Relaxed point defects in NbTaO5 (Pnma)

Each is one defect in a periodic cell, named by the atoms that it adds and removes. Nearby atoms may have rearranged, and its site needn't be the most stable one. Unless it was free, the lattice is the bulk crystal's, which may come from another functional.

One O vacancy (Nb16O79Ta16, net moment 1.8 μB), relaxed in r2SCAN:
111
Lattice="0 11.4141 7.1373 0 22.8282 0 -12.2861 -11.4141 -14.2745" pbc="T T T"
O -12.238 -8.554 -14.185
Nb -11.61 -4.216 -13.2
Nb -11.612 1.403 -13.179
Nb -11.616 7.075 -13.225
Nb -11.434 -9.696 -12.967
O -10.789 8.495 -11.976
O -10.838 11.433 -12.041
O -10.812 0.052 -11.864
O -10.851 2.798 -11.891
O -10.867 5.749 -11.931
O -10.885 -5.547 -11.76
O -11.042 -2.852 -11.763
O -10.7 -8.523 -11.74
Ta -10.368 9.975 -10.997
Ta -10.408 4.269 -10.93
Ta -10.305 -6.942 -10.768
Ta -10.434 -1.397 -10.838
O -11.343 10.012 -9.428
O -11.333 4.234 -9.328
O -11.39 -1.276 -9.216
O -11.191 15.79 -9.174
O -7.673 -2.825 -8.388
O -7.66 -0.068 -8.374
O -7.763 5.651 -8.38
O -7.647 14.328 -8.387
O -7.489 -5.771 -8.267
O -7.691 2.885 -8.345
O -7.607 8.62 -8.329
O -7.627 11.372 -8.331
Ta -8.076 -4.29 -7.385
Ta -8.095 1.391 -7.387
Ta -8.036 7.137 -7.356
Ta -8.048 12.865 -7.364
O -12.248 8.578 -7.161
O -12.175 5.702 -7.137
O -9.924 18.47 -7.097
O -9.957 1.357 -7.028
O -9.868 12.853 -6.96
O -9.827 7.218 -6.843
O -7.104 1.39 -5.822
O -6.977 7.052 -5.842
O -7.033 12.89 -5.81
O -7.179 18.655 -5.761
Nb -5.469 1.41 -4.659
Nb -5.564 18.551 -4.658
Nb -5.404 7.125 -4.638
Nb -5.457 12.866 -4.604
O -3.733 1.428 -3.684
O -3.687 12.883 -3.686
O -3.792 18.309 -3.728
O -6.143 0 -3.569
O -6.187 2.855 -3.613
O -3.702 7.183 -3.649
O -6.156 8.56 -3.614
O -6.143 11.414 -3.569
O -6.248 17.12 -3.593
O -6.038 5.708 -3.544
O -8.599 9.945 -3.451
O -6.131 14.268 -3.524
O -8.584 15.645 -3.489
O -6.099 19.973 -3.524
O -8.553 21.4 -3.453
O -8.494 4.519 -3.409
Nb -6.722 4.277 -2.479
Nb -6.829 9.962 -2.533
Nb -6.882 15.703 -2.499
Nb -6.817 21.418 -2.478
O -5.107 4.174 -1.377
O -5.253 9.938 -1.327
O -5.309 15.776 -1.295
O -5.182 21.439 -1.315
O -2.459 15.61 -0.295
O -2.418 9.976 -0.177
O -2.329 21.472 -0.109
O -2.362 4.358 -0.04
O 0 11.414 0
O -0.038 14.25 0.024
O -0.111 17.126 0
Ta -4.238 9.963 0.226
Ta -4.25 15.691 0.219
Ta -4.191 21.437 0.249
Ta -4.21 27.118 0.248
O -4.797 28.6 1.13
O -4.639 8.5 1.249
O -4.659 11.457 1.194
O -4.679 14.208 1.191
O -4.523 17.177 1.243
O -4.595 19.943 1.208
O -4.626 22.896 1.237
O -4.613 25.653 1.251
O -1.095 7.038 2.036
O -0.896 24.104 2.079
O -0.953 18.595 2.19
O -0.943 12.816 2.291
Ta -1.981 29.77 3.63
Ta -1.852 24.225 3.701
Ta -1.878 18.559 3.793
Ta -1.918 12.853 3.86
O -1.244 25.68 4.626
O -1.401 28.375 4.622
O -1.586 31.351 4.603
O -1.474 22.777 4.727
O -1.497 14.333 4.839
O -1.419 17.079 4.794
O -1.435 20.03 4.754
O -1.449 11.395 4.904
Nb -0.852 32.524 5.83
Nb -0.674 21.426 6.042
Nb -0.67 15.753 6.088
Nb -0.676 27.044 6.063
O -0.048 31.383 7.048
